Relaxed structures: P63/mmc MoSe2(0001) on Fd-3m ZnGa2O4(111)

6 cells of MoSe2(0001) on 2 of ZnGa2O4(111), with [1-100] along [1-10]; the film is strained by +2.6% and +2.6% in the plane and −1.1% along its normal. The learned potential PET-MAD placed the film on the substrate, for up to three pairs of terminations. DFT then relaxed up to 6 Å on each side of the interface, with the rest of the substrate held and the rest of the film rigid, and the same atoms of each slab alone.

The strained slab of P63/mmc MoSe2(0001) alone (24 Mo and 48 Se atoms), relaxed in r2SCAN+rVV10:
72
Lattice="-2.9424 5.0964 0 -8.8272 -5.0964 0 0 0 35.84" pbc="T T F"
Se -8.817 -1.722 6.564
Se -5.875 -0.023 6.564
Se -8.817 1.676 6.564
Se -2.933 1.676 6.564
Se -5.875 3.374 6.564
Se -2.933 5.073 6.564
Mo -6.856 -1.722 8.19
Mo -9.798 -0.024 8.19
Mo -3.913 -0.023 8.19
Mo -6.856 1.675 8.19
Mo -0.971 1.675 8.19
Mo -3.913 3.374 8.19
Se -8.817 -1.722 9.818
Se -5.875 -0.024 9.818
Se -8.817 1.675 9.818
Se -2.932 1.675 9.818
Se -5.875 3.374 9.818
Se -2.932 5.073 9.818
Se -6.852 -1.726 13.041
Se -9.795 -0.027 13.041
Se -3.91 -0.027 13.041
Se -6.852 1.672 13.041
Se -0.968 1.672 13.041
Se -3.91 3.371 13.041
Mo -8.815 -1.726 14.674
Mo -5.873 -0.027 14.674
Mo -8.815 1.672 14.674
Mo -2.93 1.672 14.674
Mo -5.872 3.371 14.674
Mo -2.93 5.069 14.674
Se -6.853 -1.726 16.307
Se -9.796 -0.027 16.307
Se -3.911 -0.027 16.307
Se -6.853 1.672 16.307
Se -0.969 1.672 16.307
Se -3.911 3.371 16.307
Se -8.816 -1.725 19.527
Se -5.874 -0.026 19.527
Se -8.816 1.673 19.527
Se -2.932 1.673 19.527
Se -5.874 3.371 19.527
Se -2.932 5.07 19.527
Mo -6.854 -1.725 21.159
Mo -9.796 -0.027 21.159
Mo -3.912 -0.027 21.159
Mo -6.854 1.672 21.159
Mo -0.969 1.672 21.159
Mo -3.912 3.371 21.159
Se -8.816 -1.726 22.792
Se -5.873 -0.028 22.792
Se -8.816 1.671 22.792
Se -2.931 1.671 22.792
Se -5.873 3.37 22.792
Se -2.931 5.069 22.792
Se -9.791 -3.423 26.031
Se -6.848 -1.724 26.031
Se -9.791 -0.026 26.031
Se -3.906 -0.025 26.031
Se -6.848 1.673 26.031
Se -3.906 3.372 26.031
Mo -8.81 -1.723 27.653
Mo -11.753 -0.024 27.653
Mo -5.868 -0.024 27.653
Mo -8.81 1.675 27.653
Mo -2.925 1.675 27.653
Mo -5.868 3.374 27.653
Se -9.79 -3.421 29.28
Se -6.847 -1.723 29.28
Se -9.79 -0.024 29.28
Se -3.905 -0.024 29.28
Se -6.847 1.675 29.28
Se -3.905 3.374 29.28
